Relaxed point defects in Sr5Ga2As6 (Pbam)

Each is one defect in a periodic cell, named by the atoms that it adds and removes. Nearby atoms may have rearranged, and its site needn't be the most stable one. Unless it was free, the lattice is the bulk crystal's, which may come from another functional.

Sr in place of one As atom (As35Ga12Sr31, charge -3), relaxed in r2SCAN:
78
Lattice="-12.0384 0 0 0 0 -12.8298 0 -13.798 0" pbc="T T T"
Sr -8.121 -13.629 -12.759
Sr -2.077 -7.206 -12.788
Sr -6.006 -6.906 -12.827
Sr -6.969 -3.416 -12.768
As -10.046 -2.615 -12.808
Sr -4.022 -0.207 -12.759
Sr -0.053 -0.06 -12.784
Sr -5.074 -10.356 -12.739
Sr -1.025 -3.591 -12.723
As -6.154 -12.339 -10.705
As -10.198 -12.24 -10.726
Ga -8.043 -10.86 -10.703
Ga -1.822 -9.774 -10.658
Sr -9.783 -8.24 -10.693
As -4.079 -8.231 -10.674
As -11.908 -5.812 -10.669
As -8.019 -5.675 -10.674
Ga -3.992 -3.058 -10.678
As -5.948 -1.541 -10.687
As -1.968 -1.456 -10.704
Ga -10.015 -4.083 -10.642
Sr -8.119 -13.625 -8.654
As -9.996 -2.487 -8.655
As -2.144 -11.407 -8.595
Sr -5.038 -10.37 -8.637
Sr -0.969 -3.521 -8.591
Sr -7.006 -3.422 -8.585
Sr -4.021 -0.227 -8.616
Sr -0.073 -0.068 -8.621
Sr -2.052 -7.13 -8.518
Sr -6.016 -6.912 -8.505
As -3.983 -4.434 -8.464
Sr -11.244 -10.502 -8.37
As -8.182 -9.396 -8.429
Sr -10.032 -6.49 -8.077
Ga -2.108 -9.991 -6.457
As -10.152 -12.553 -6.405
As -5.969 -12.493 -6.45
Ga -8.259 -10.937 -6.393
As -4.132 -8.356 -6.426
As -0.13 -8.446 -6.438
Ga -10.029 -3.741 -6.382
Ga -3.786 -2.969 -6.432
As -1.959 -1.325 -6.426
As -6.209 -1.186 -6.437
As -7.914 -5.363 -6.344
As -12.004 -5.249 -6.322
Sr -2.084 -7.112 -4.373
Sr -0.081 -13.77 -4.256
Sr -8.116 -13.544 -4.262
Sr -5.048 -10.41 -4.317
Sr -11.131 -10.307 -4.312
As -8.072 -9.497 -4.293
Sr -6.031 -6.879 -4.336
Sr -10.036 -6.623 -4.307
As -4.041 -4.289 -4.281
Sr -0.992 -3.41 -4.254
Sr -6.992 -3.281 -4.326
Sr -3.992 -0.247 -4.258
As -2.082 -11.332 -4.235
As -10.018 -2.354 -4.237
As -10.163 -12.459 -2.15
Ga -8.246 -10.881 -2.17
As -4.145 -8.302 -2.161
As -0.25 -5.633 -2.201
As -7.861 -5.369 -2.238
Ga -9.748 -3.716 -2.223
As -5.957 -12.489 -2.116
Ga -2.337 -9.984 -2.146
As -11.926 -8.086 -2.086
Ga -3.808 -2.994 -2.107
As -1.939 -1.399 -2.075
As -6.197 -1.204 -2.109
Sr -9.969 -6.274 -0.368
Sr -11.207 -10.414 -0.201
As -8.159 -9.339 -0.129
As -4.005 -4.452 -0.07
As -2.102 -11.296 -0.041

Ga in place of one Sr atom (As36Ga13Sr29, charge +1), relaxed in r2SCAN:
78
Lattice="-12.0384 0 0 0 0 -12.8298 0 -13.798 0" pbc="T T T"
As -8.309 -9.685 -12.826
Sr -10.016 -6.836 -12.823
Sr -4.029 -0.416 -12.827
As -10.182 -12.334 -10.771
As -5.886 -12.549 -10.706
As -4.102 -8.334 -10.708
As -11.898 -8.1 -10.69
As -0.156 -5.612 -10.667
As -7.973 -5.541 -10.707
Ga -9.959 -4.017 -10.704
Ga -3.896 -2.941 -10.671
As -1.955 -1.381 -10.686
As -6.203 -1.246 -10.676
Ga -8.071 -10.957 -10.624
Ga -1.994 -9.691 -10.638
As -1.935 -11.17 -8.555
Sr -11.009 -10.232 -8.568
Sr -6.046 -6.905 -8.558
Sr -7.097 -3.411 -8.565
As -10.106 -2.575 -8.564
Sr -0.051 -13.775 -8.54
Sr -8.136 -13.608 -8.537
Sr -4.953 -10.417 -8.538
As -7.96 -9.522 -8.542
Sr -2.11 -7.068 -8.539
Sr -9.981 -6.641 -8.54
As -4.094 -4.301 -8.543
Sr -1.049 -3.503 -8.547
Sr -3.968 -0.232 -8.547
As -5.913 -12.563 -6.419
As -10.146 -12.402 -6.409
Ga -8.141 -10.929 -6.414
Ga -2.119 -9.771 -6.417
As -4.114 -8.273 -6.416
As -11.925 -8.12 -6.403
As -0.152 -5.629 -6.41
As -7.953 -5.505 -6.412
Ga -9.917 -3.957 -6.412
Ga -3.912 -2.903 -6.413
As -1.95 -1.375 -6.418
As -6.192 -1.259 -6.412
Sr -0.058 -13.79 -4.287
Sr -8.133 -13.612 -4.295
As -1.935 -11.174 -4.285
Sr -4.952 -10.416 -4.292
Sr -11.009 -10.229 -4.262
As -7.96 -9.525 -4.285
Sr -2.111 -7.078 -4.284
Sr -6.044 -6.91 -4.268
Sr -9.975 -6.652 -4.279
As -4.091 -4.305 -4.285
Sr -1.045 -3.494 -4.28
Sr -7.093 -3.414 -4.263
As -10.101 -2.578 -4.261
Sr -3.964 -0.233 -4.28
Ga -8.071 -10.955 -2.201
Ga -1.992 -9.696 -2.197
As -0.148 -5.618 -2.16
Ga -3.899 -2.94 -2.161
As -5.884 -12.549 -2.134
As -10.184 -12.331 -2.059
As -4.099 -8.336 -2.119
As -11.896 -8.113 -2.11
As -7.971 -5.543 -2.118
Ga -9.958 -4.021 -2.122
As -1.956 -1.382 -2.138
As -6.201 -1.246 -2.148
Sr -8.114 -13.602 -0.002
Ga -10.667 -10.882 -0.002
As -1.375 -10.898 -0.004
Sr -4.784 -10.474 0
Sr -2.036 -7.145 0.001
Sr -6.05 -6.939 0
As -4.114 -4.295 -0.001
Sr -1.055 -3.533 -0.002
Sr -7.126 -3.408 0.001
As -10.121 -2.59 0.001
Sr -0.077 -0.032 0.001

Ga in place of one Sr atom (As36Ga13Sr29, charge +2, atomic moments summing to 0.5 μB), relaxed in r2SCAN:
78
Lattice="-12.0384 0 0 0 0 -12.8298 0 -13.798 0" pbc="T T T"
Ga -10.652 -10.899 -12.828
As -8.321 -9.689 -12.825
Sr -9.958 -6.83 -12.825
Sr -7.112 -3.406 -12.828
As -10.124 -2.592 -12.827
Sr -4.041 -0.427 -12.827
As -10.179 -12.344 -10.769
As -5.886 -12.554 -10.706
As -4.112 -8.345 -10.713
As -11.911 -8.071 -10.687
As -0.143 -5.629 -10.675
As -7.962 -5.537 -10.707
Ga -9.932 -4.005 -10.707
Ga -3.904 -2.943 -10.668
As -1.961 -1.384 -10.687
As -6.206 -1.248 -10.673
Ga -8.068 -10.962 -10.624
Ga -2.01 -9.696 -10.635
As -1.928 -11.162 -8.553
Sr -10.993 -10.255 -8.57
Sr -6.045 -6.905 -8.558
Sr -7.085 -3.405 -8.564
As -10.111 -2.586 -8.563
Sr -0.051 -13.778 -8.54
Sr -8.134 -13.614 -8.535
Sr -4.961 -10.427 -8.538
As -7.961 -9.521 -8.543
Sr -2.161 -7.065 -8.538
Sr -9.929 -6.647 -8.536
As -4.091 -4.305 -8.542
Sr -1.066 -3.482 -8.544
Sr -3.972 -0.229 -8.549
As -5.911 -12.566 -6.42
As -10.144 -12.399 -6.408
Ga -8.137 -10.929 -6.412
Ga -2.134 -9.773 -6.416
As -4.127 -8.283 -6.415
As -11.934 -8.104 -6.406
As -0.145 -5.648 -6.418
As -7.941 -5.498 -6.412
Ga -9.898 -3.951 -6.413
Ga -3.921 -2.899 -6.414
As -1.954 -1.373 -6.418
As -6.191 -1.261 -6.41
Sr -0.054 -13.784 -4.286
Sr -8.132 -13.618 -4.294
As -1.927 -11.162 -4.278
Sr -4.96 -10.428 -4.291
Sr -10.992 -10.25 -4.256
As -7.96 -9.523 -4.281
Sr -2.161 -7.067 -4.292
Sr -6.045 -6.909 -4.269
Sr -9.93 -6.65 -4.286
As -4.09 -4.308 -4.287
Sr -1.063 -3.478 -4.285
Sr -7.084 -3.405 -4.264
As -10.108 -2.588 -4.26
Sr -3.97 -0.231 -4.277
Ga -8.068 -10.961 -2.2
Ga -2.007 -9.694 -2.194
As -0.141 -5.629 -2.163
Ga -3.905 -2.945 -2.162
As -5.884 -12.554 -2.135
As -10.18 -12.341 -2.058
As -4.111 -8.344 -2.116
As -11.911 -8.075 -2.125
As -7.961 -5.537 -2.119
Ga -9.932 -4.007 -2.118
As -1.961 -1.385 -2.141
As -6.204 -1.249 -2.147
Sr -8.113 -13.61 -0.001
As -1.339 -10.872 0
Sr -4.792 -10.494 -0.001
Sr -2.104 -7.128 0
Sr -6.054 -6.934 0
As -4.11 -4.302 0.001
Sr -1.071 -3.507 0
Sr -0.082 -0.029 0

Ga in place of one As atom (As35Ga13Sr30, charge -2), loosely relaxed in r2SCAN:
78
Lattice="-12.0384 0 0 0 0 -12.8298 0 -13.798 0" pbc="T T T"
Ga -10.133 -2.407 -12.827
Ga -9.84 -3.86 -10.788
As -5.882 -12.545 -10.691
As -10.128 -12.39 -10.692
Ga -8.164 -10.875 -10.688
Ga -2.101 -9.802 -10.692
As -4.1 -8.293 -10.693
As -11.949 -8.199 -10.69
As -0.096 -5.681 -10.721
As -7.892 -5.55 -10.685
Ga -3.903 -2.885 -10.696
As -1.941 -1.366 -10.696
As -6.17 -1.242 -10.698
Sr -8.115 -13.591 -8.564
Sr -4.975 -10.415 -8.561
Sr -11.015 -10.276 -8.558
As -7.972 -9.496 -8.551
Sr -2.081 -7.119 -8.567
Sr -6.017 -6.902 -8.566
Sr -9.964 -6.619 -8.587
As -4.051 -4.299 -8.563
Sr -0.99 -3.529 -8.61
Sr -7.056 -3.399 -8.577
Sr -12.018 -0.023 -8.574
As -1.96 -11.231 -8.547
As -10.059 -2.608 -8.533
Sr -3.928 -0.231 -8.545
As -5.899 -12.556 -6.425
As -10.129 -12.411 -6.426
Ga -8.152 -10.897 -6.423
Ga -2.13 -9.829 -6.424
As -4.097 -8.298 -6.421
As -11.906 -8.143 -6.427
As -0.141 -5.656 -6.42
As -7.927 -5.513 -6.423
Ga -9.855 -3.924 -6.417
Ga -3.859 -2.924 -6.426
As -1.888 -1.415 -6.427
As -6.14 -1.262 -6.414
Sr -8.117 -13.592 -4.284
As -1.957 -11.225 -4.3
Sr -4.975 -10.417 -4.28
Sr -11.011 -10.282 -4.295
As -7.967 -9.49 -4.289
Sr -2.08 -7.124 -4.281
Sr -6.02 -6.895 -4.276
Sr -9.964 -6.629 -4.257
As -4.055 -4.295 -4.288
Sr -7.069 -3.406 -4.26
As -10.062 -2.6 -4.306
Sr -3.931 -0.23 -4.3
Sr -12.021 -0.018 -4.285
Sr -0.999 -3.53 -4.246
As -5.879 -12.549 -2.157
As -10.126 -12.39 -2.156
Ga -8.157 -10.876 -2.155
Ga -2.099 -9.806 -2.153
As -4.099 -8.297 -2.151
As -11.953 -8.2 -2.166
As -7.906 -5.548 -2.151
Ga -3.911 -2.879 -2.153
As -1.939 -1.359 -2.158
As -0.095 -5.675 -2.125
Ga -9.885 -3.874 -2.05
As -6.162 -1.249 -2.139
Sr -0.051 -13.746 -0.019
Sr -8.115 -13.545 -0.007
As -1.964 -11.211 -0.008
Sr -4.967 -10.402 -0.005
Sr -11.017 -10.261 -0.013
As -7.97 -9.503 -0.006
Sr -2.075 -7.123 -0.009
Sr -6.032 -6.907 -0.011
Sr -9.977 -6.599 -0.004
As -4.072 -4.284 -0.007
Sr -1.025 -3.503 -0.013
Sr -7.084 -3.395 -0.008
Sr -3.946 -0.227 -0.004

Ga in place of one As atom (As35Ga13Sr30, charge -4), loosely relaxed in r2SCAN:
78
Lattice="-12.0384 0 0 0 0 -12.8298 0 -13.798 0" pbc="T T T"
Sr -10.98 -10.349 -12.819
Sr -2.183 -7.112 -12.794
Sr -6.048 -6.886 -12.8
Sr -9.883 -6.66 -12.8
Sr -1.042 -3.526 -12.805
As -8.038 -9.386 -12.743
As -4.006 -4.428 -12.741
As -5.906 -12.56 -10.71
As -10.105 -12.486 -10.729
Ga -8.204 -10.876 -10.704
Ga -2.054 -9.685 -10.659
As -4.183 -8.268 -10.662
As -0.126 -5.712 -10.674
Ga -9.904 -3.973 -10.676
Ga -3.864 -2.931 -10.704
As -1.942 -1.358 -10.73
As -6.154 -1.268 -10.712
Ga -11.86 -8.168 -10.613
As -7.929 -5.498 -10.642
As -2.042 -11.342 -8.67
Sr -8.092 -13.571 -8.569
Sr -4.972 -10.42 -8.574
Sr -0.968 -3.459 -8.556
As -10.022 -2.463 -8.641
Sr -3.953 -0.239 -8.566
Sr -0.021 -0.012 -8.57
Sr -11.043 -10.424 -8.531
As -8.004 -9.553 -8.529
Sr -6.04 -6.921 -8.518
As -4.048 -4.268 -8.543
Sr -7.062 -3.367 -8.533
Sr -2.16 -7.035 -8.445
Sr -9.948 -6.709 -8.441
Ga -2.05 -9.98 -6.48
As -0.08 -8.473 -6.492
As -5.893 -12.551 -6.411
As -10.102 -12.528 -6.379
Ga -8.194 -10.915 -6.394
As -4.113 -8.364 -6.428
As -7.951 -5.439 -6.422
As -11.974 -5.349 -6.438
Ga -10.023 -3.838 -6.426
Ga -3.836 -2.912 -6.396
As -1.94 -1.306 -6.401
As -6.152 -1.248 -6.4
As -8.083 -9.388 -4.378
Sr -2.039 -7.141 -4.383
Sr -6.026 -6.904 -4.355
Sr -10.024 -6.686 -4.381
As -3.974 -4.423 -4.386
Sr -5.062 -10.376 -4.257
Sr -11.062 -10.316 -4.306
Sr -0.984 -3.475 -4.3
Sr -6.99 -3.429 -4.253
Sr -8.033 -13.609 -4.161
As -2.037 -11.28 -4.219
As -10.004 -2.509 -4.176
Sr -3.999 -0.195 -4.166
Sr -0.017 -0.021 -4.204
As -4.106 -8.203 -2.155
As -7.96 -5.607 -2.172
As -10.119 -12.35 -2.135
As -6.106 -12.236 -2.136
Ga -8.053 -10.743 -2.146
Ga -2.212 -9.833 -2.14
As -0.142 -5.67 -2.128
Ga -9.864 -3.999 -2.15
Ga -3.992 -3.068 -2.143
As -5.937 -1.564 -2.132
As -1.937 -1.475 -2.122
As -11.923 -8.135 -2.013
Sr -8.042 -13.611 -0.11
Sr -4.005 -0.183 -0.106
Sr -0.024 -0.004 -0.057
As -1.998 -11.171 -0.02
Sr -5.036 -10.38 -0.008
Sr -6.987 -3.454 -0.038
As -10.061 -2.625 -0.012

Ga in place of one As atom (As35Ga13Sr30, charge +1, atomic moments summing to 0.4 μB), relaxed in r2SCAN:
78
Lattice="-12.0384 0 0 0 0 -12.8298 0 -13.798 0" pbc="T T T"
As -7.975 -9.502 -12.819
Sr -6.036 -6.887 -12.826
Sr -1.042 -3.501 -12.8
As -10.09 -2.595 -12.827
As -5.887 -12.554 -10.701
As -10.104 -12.458 -10.689
Ga -8.142 -10.92 -10.69
Ga -2.132 -9.813 -10.693
As -4.113 -8.291 -10.696
Ga -11.96 -8.141 -10.681
As -0.092 -5.728 -10.7
As -7.916 -5.483 -10.689
Ga -9.899 -3.97 -10.689
Ga -3.898 -2.882 -10.694
As -1.929 -1.361 -10.695
As -6.156 -1.248 -10.683
As -1.95 -11.207 -8.551
Sr -4.988 -10.431 -8.56
As -7.98 -9.505 -8.557
Sr -6.042 -6.893 -8.554
As -4.07 -4.287 -8.556
Sr -1.038 -3.496 -8.589
Sr -8.094 -13.591 -8.547
Sr -10.958 -10.385 -8.543
Sr -2.219 -7.033 -8.506
Sr -9.86 -6.648 -8.521
Sr -7.045 -3.374 -8.546
As -10.089 -2.597 -8.546
Sr -3.944 -0.222 -8.544
Sr -0.004 -0.013 -8.549
As -11.924 -8.122 -6.54
As -5.889 -12.546 -6.423
As -10.117 -12.426 -6.398
Ga -8.14 -10.905 -6.411
Ga -2.165 -9.814 -6.435
As -4.135 -8.296 -6.418
As -0.128 -5.659 -6.439
As -7.921 -5.49 -6.395
Ga -9.895 -3.974 -6.406
Ga -3.88 -2.912 -6.409
As -1.912 -1.401 -6.423
As -6.15 -1.242 -6.405
Sr -8.092 -13.589 -4.277
As -1.947 -11.176 -4.283
Sr -5.002 -10.421 -4.282
Sr -10.997 -10.283 -4.277
As -7.985 -9.494 -4.278
Sr -2.112 -7.142 -4.28
Sr -6.023 -6.905 -4.277
Sr -9.938 -6.663 -4.274
As -4.064 -4.312 -4.275
Sr -1.043 -3.509 -4.272
Sr -7.04 -3.36 -4.274
As -10.091 -2.598 -4.269
Sr -3.935 -0.222 -4.276
Sr -0.011 -0.007 -4.276
As -5.883 -12.548 -2.153
As -10.114 -12.42 -2.153
As -7.918 -5.491 -2.154
Ga -8.14 -10.897 -2.142
Ga -2.163 -9.816 -2.129
As -4.135 -8.298 -2.145
As -0.127 -5.665 -2.129
Ga -9.89 -3.974 -2.136
Ga -3.885 -2.903 -2.144
As -1.913 -1.392 -2.134
As -6.148 -1.244 -2.127
As -11.923 -8.127 -2.012
Sr -2.214 -7.045 -0.052
Sr -8.092 -13.585 -0.009
As -1.948 -11.202 -0.01
Sr -10.958 -10.385 -0.006
Sr -4.988 -10.432 0.001
Sr -9.856 -6.652 -0.03
As -4.069 -4.287 0.001
Sr -7.045 -3.376 0
Sr -3.942 -0.213 -0.003
Sr -0.001 -0.01 -0.004

As in place of one Sr atom (As37Ga12Sr29, charge +1), loosely relaxed in r2SCAN:
78
Lattice="-12.0384 0 0 0 0 -12.8298 0 -13.798 0" pbc="T T T"
As -10.989 -10.679 -12.822
As -7.845 -9.546 -12.827
As -10.247 -12.19 -10.867
As -5.906 -12.553 -10.708
Ga -8.086 -10.849 -10.706
As -4.054 -8.317 -10.707
As -11.874 -8.131 -10.67
As -0.138 -5.639 -10.694
As -7.961 -5.546 -10.711
Ga -9.943 -4.035 -10.733
Ga -3.905 -2.926 -10.676
As -1.955 -1.376 -10.69
As -6.196 -1.249 -10.685
Ga -1.986 -9.697 -10.615
Sr -0.058 -13.77 -8.553
Sr -4.94 -10.403 -8.555
Sr -6.03 -6.902 -8.566
Sr -1.042 -3.491 -8.564
Sr -7.093 -3.394 -8.577
As -10.101 -2.564 -8.592
Sr -3.963 -0.23 -8.556
Sr -8.095 -13.565 -8.55
As -1.923 -11.175 -8.54
Sr -11.005 -10.207 -8.53
As -7.954 -9.517 -8.547
Sr -2.103 -7.054 -8.542
Sr -9.97 -6.627 -8.544
As -4.087 -4.291 -8.546
As -5.893 -12.547 -6.423
As -10.124 -12.406 -6.41
Ga -8.121 -10.915 -6.413
Ga -2.12 -9.76 -6.418
As -4.11 -8.269 -6.42
As -11.924 -8.09 -6.418
As -0.141 -5.601 -6.425
As -7.945 -5.481 -6.418
Ga -9.904 -3.919 -6.415
Ga -3.905 -2.891 -6.418
As -1.936 -1.364 -6.42
As -6.187 -1.243 -6.414
Sr -0.06 -13.772 -4.281
Sr -8.091 -13.567 -4.285
As -1.927 -11.174 -4.295
Sr -4.945 -10.4 -4.28
Sr -11.012 -10.206 -4.306
As -7.959 -9.517 -4.282
Sr -2.104 -7.053 -4.298
Sr -6.03 -6.904 -4.269
Sr -9.967 -6.63 -4.29
As -4.085 -4.293 -4.291
Sr -1.038 -3.491 -4.28
Sr -7.091 -3.394 -4.26
Sr -3.959 -0.229 -4.28
As -10.098 -2.561 -4.239
Ga -1.986 -9.693 -2.223
As -11.877 -8.131 -2.158
Ga -3.905 -2.926 -2.164
As -5.906 -12.553 -2.138
Ga -8.094 -10.844 -2.119
As -4.055 -8.315 -2.129
As -0.138 -5.637 -2.149
As -7.96 -5.547 -2.123
Ga -9.942 -4.034 -2.101
As -1.953 -1.378 -2.146
As -6.191 -1.25 -2.143
As -10.256 -12.176 -1.961
Sr -8.107 -13.562 -0.004
As -1.546 -11.006 -0.002
Sr -4.827 -10.455 -0.004
Sr -2.015 -7.151 -0.004
Sr -9.928 -7.011 -0.001
Sr -5.979 -6.899 -0.002
As -4.096 -4.276 -0.004
Sr -1.05 -3.54 -0.005
Sr -7.115 -3.418 -0.004
As -10.112 -2.581 -0.002
Sr -4.018 -0.372 -0.002
Sr -0.084 -0.069 -0.002

As in place of one Sr atom (As37Ga12Sr29, charge +3), loosely relaxed in r2SCAN:
78
Lattice="-12.0384 0 0 0 0 -12.8298 0 -13.798 0" pbc="T T T"
As -4.09 -4.233 -12.828
Sr -7.102 -3.377 -12.827
Sr -3.937 -0.211 -12.827
As -8.07 -5.771 -10.882
Ga -10.063 -4.162 -10.808
As -5.922 -12.512 -10.722
As -10.119 -12.335 -10.718
Ga -2.114 -9.775 -10.656
As -4.107 -8.3 -10.677
As -0.168 -5.694 -10.673
Ga -3.892 -2.871 -10.693
As -1.922 -1.37 -10.693
As -6.173 -1.207 -10.688
Ga -8.15 -10.86 -10.604
As -11.931 -8.096 -10.62
Sr -8.133 -13.603 -8.561
As -1.952 -11.206 -8.555
Sr -4.998 -10.427 -8.557
As -4.12 -4.293 -8.577
Sr -7.067 -3.368 -8.583
As -10.097 -2.711 -8.624
Sr -3.936 -0.2 -8.551
Sr -12.033 -0.02 -8.564
Sr -11.005 -10.313 -8.531
As -7.983 -9.485 -8.503
Sr -2.203 -7.09 -8.541
Sr -6.019 -6.951 -8.547
Sr -9.939 -6.7 -8.521
Sr -1.098 -3.484 -8.549
As -5.916 -12.586 -6.428
As -10.134 -12.444 -6.415
Ga -8.154 -10.941 -6.419
Ga -2.188 -9.833 -6.421
As -4.15 -8.313 -6.422
As -11.973 -8.111 -6.411
As -0.145 -5.684 -6.422
As -7.906 -5.486 -6.418
Ga -9.891 -3.986 -6.418
Ga -3.945 -2.892 -6.413
As -1.944 -1.395 -6.414
As -6.186 -1.277 -6.408
Sr -8.133 -13.603 -4.275
As -1.951 -11.202 -4.287
Sr -4.999 -10.428 -4.287
Sr -11.005 -10.312 -4.302
As -7.983 -9.483 -4.338
Sr -2.201 -7.097 -4.303
Sr -6.016 -6.95 -4.286
Sr -9.936 -6.699 -4.309
As -4.115 -4.291 -4.251
Sr -1.097 -3.488 -4.279
Sr -3.939 -0.198 -4.274
Sr -12.033 -0.011 -4.27
Sr -7.067 -3.368 -4.244
As -10.096 -2.701 -4.21
Ga -8.152 -10.852 -2.231
Ga -2.113 -9.782 -2.175
As -4.105 -8.301 -2.165
As -11.921 -8.087 -2.198
As -0.162 -5.69 -2.17
As -5.911 -12.515 -2.127
As -10.116 -12.332 -2.112
Ga -3.895 -2.868 -2.137
As -1.922 -1.37 -2.141
As -6.168 -1.211 -2.124
As -8.06 -5.758 -1.957
Ga -10.056 -4.148 -2.035
Sr -0.016 -13.72 -0.003
Sr -8.156 -13.613 -0.007
As -1.851 -11.108 -0.004
Sr -4.871 -10.404 -0.006
Sr -10.886 -10.099 0.001
As -7.815 -9.364 -0.007
Sr -2.061 -7.179 -0.009
As -9.058 -7.062 -0.004
Sr -5.758 -6.862 -0.001
Sr -1.074 -3.488 -0.001
As -10.123 -2.636 0.001

As in place of one Sr atom (As37Ga12Sr29, charge -1), loosely relaxed in r2SCAN:
78
Lattice="-12.0384 0 0 0 0 -12.8298 0 -13.798 0" pbc="T T T"
Sr -4.966 -10.393 -12.816
As -8.26 -9.662 -12.753
Sr -1.993 -7.113 -12.773
Sr -6.042 -6.878 -12.799
Sr -10.064 -6.795 -12.776
Sr -1 -3.434 -12.807
As -10.924 -10.52 -12.265
As -11.81 -8.589 -10.9
As -5.882 -12.535 -10.69
As -10.13 -12.427 -10.724
Ga -2.03 -9.864 -10.683
As -4.065 -8.304 -10.69
As -7.975 -5.484 -10.718
As -0.061 -5.433 -10.692
Ga -10.056 -3.934 -10.716
Ga -3.866 -2.869 -10.705
As -1.943 -1.286 -10.705
As -6.176 -1.224 -10.701
Ga -8.05 -10.961 -10.599
Sr -10.009 -6.686 -8.66
Sr -10.996 -10.328 -8.558
Sr -2.038 -7.08 -8.619
Sr -6.024 -6.885 -8.586
As -4.064 -4.279 -8.575
Sr -1.007 -3.46 -8.591
Sr -7.087 -3.398 -8.591
Sr -8.094 -13.601 -8.51
As -1.965 -11.241 -8.504
Sr -4.944 -10.392 -8.536
As -7.961 -9.515 -8.523
As -10.057 -2.514 -8.521
Sr -3.942 -0.219 -8.547
Sr -0.044 -0.006 -8.528
As -11.906 -8.145 -6.477
As -5.884 -12.551 -6.42
As -10.116 -12.415 -6.424
Ga -8.152 -10.903 -6.388
Ga -2.118 -9.79 -6.41
As -4.091 -8.255 -6.428
As -0.14 -5.648 -6.434
As -7.952 -5.527 -6.445
Ga -9.906 -3.972 -6.435
Ga -3.886 -2.911 -6.426
As -1.933 -1.378 -6.412
As -6.141 -1.261 -6.42
Sr -8.092 -13.626 -4.311
As -1.947 -11.167 -4.259
Sr -4.963 -10.395 -4.265
Sr -2.089 -7.108 -4.282
Sr -6.034 -6.9 -4.272
Sr -9.98 -6.658 -4.286
As -4.077 -4.295 -4.281
Sr -1.04 -3.514 -4.288
Sr -7.078 -3.406 -4.275
As -10.09 -2.612 -4.285
Sr -3.929 -0.211 -4.281
Sr -12.027 -0.002 -4.303
Sr -11.002 -10.294 -4.209
As -7.972 -9.507 -4.248
As -10.083 -12.539 -2.234
Ga -8.226 -10.961 -2.161
As -1.919 -1.367 -2.171
As -5.881 -12.533 -2.149
Ga -2.071 -9.737 -2.125
As -4.114 -8.27 -2.108
As -11.911 -8.132 -2.14
As -0.163 -5.626 -2.15
As -7.968 -5.538 -2.121
Ga -9.935 -3.99 -2.115
Ga -3.874 -2.895 -2.14
As -6.135 -1.243 -2.148
Sr -8.106 -13.582 -0.062
Sr 0.001 -13.645 -0.11
As -1.905 -11.169 -0.021
As -4.07 -4.276 0.001
Sr -7.1 -3.382 -0.001
As -10.07 -2.502 -0.043
Sr -3.927 -0.221 -0.023

As in place of one Sr atom (As37Ga12Sr29, charge -3), loosely relaxed in r2SCAN:
78
Lattice="-12.0384 0 0 0 0 -12.8298 0 -13.798 0" pbc="T T T"
As -10.024 -2.391 -12.824
As -11.858 -8.671 -11.004
Ga -2.038 -9.912 -10.753
As -5.91 -12.504 -10.685
As -4.058 -8.268 -10.723
As -7.97 -5.468 -10.722
As -0.03 -5.37 -10.683
Ga -10.055 -3.869 -10.71
Ga -3.835 -2.845 -10.699
As -1.928 -1.265 -10.69
As -6.145 -1.213 -10.676
As -10.068 -12.605 -10.583
Ga -8.225 -10.999 -10.622
Sr -10.004 -6.666 -8.662
Sr -11.007 -10.367 -8.61
Sr -4.951 -10.368 -8.564
As -7.978 -9.498 -8.56
Sr -2.007 -7.102 -8.642
Sr -6.02 -6.873 -8.594
As -4.045 -4.279 -8.575
Sr -7.071 -3.402 -8.576
Sr -0.991 -3.446 -8.583
Sr -8.084 -13.629 -8.496
As -1.985 -11.241 -8.517
As -10.033 -2.521 -8.483
Sr -3.919 -0.181 -8.548
Sr -12.036 -0.016 -8.525
As -5.873 -12.531 -6.426
As -10.105 -12.407 -6.423
Ga -8.163 -10.873 -6.416
Ga -2.138 -9.814 -6.415
As -11.89 -8.151 -6.417
As -4.062 -8.216 -6.415
As -0.13 -5.652 -6.425
As -7.951 -5.545 -6.413
Ga -9.889 -3.968 -6.412
Ga -3.857 -2.903 -6.421
As -1.925 -1.364 -6.415
As -6.102 -1.258 -6.411
Sr -8.081 -13.633 -4.344
As -1.983 -11.236 -4.319
Sr -4.953 -10.372 -4.27
As -7.98 -9.499 -4.264
As -4.042 -4.279 -4.273
Sr -0.987 -3.46 -4.256
Sr -7.071 -3.401 -4.254
As -10.031 -2.519 -4.341
Sr -3.922 -0.184 -4.283
Sr -12.03 -0.011 -4.311
Sr -11.008 -10.374 -4.23
Sr -2.004 -7.096 -4.193
Sr -6.017 -6.876 -4.24
Sr -9.997 -6.676 -4.168
As -10.066 -12.611 -2.254
As -5.907 -12.51 -2.163
Ga -8.227 -11.001 -2.213
As -0.026 -5.367 -2.156
As -1.926 -1.262 -2.152
Ga -2.032 -9.913 -2.076
As -4.054 -8.268 -2.113
As -7.967 -5.47 -2.11
Ga -10.053 -3.868 -2.12
Ga -3.832 -2.845 -2.144
As -6.143 -1.219 -2.141
As -11.849 -8.687 -1.83
Sr -8.125 -13.562 -0.007
Sr -11.993 -13.479 -0.004
As -2.157 -11.326 -0.003
Sr -5.045 -10.357 -0.003
As -11.015 -10.264 -0.002
As -8.434 -9.669 0.001
Sr -1.893 -7.042 -0.009
Sr -6.001 -6.79 0
Sr -10.145 -6.716 -0.002
As -4.038 -4.226 -0.008
Sr -0.932 -3.364 -0.005
Sr -7.108 -3.349 0
Sr -3.945 -0.193 -0.001
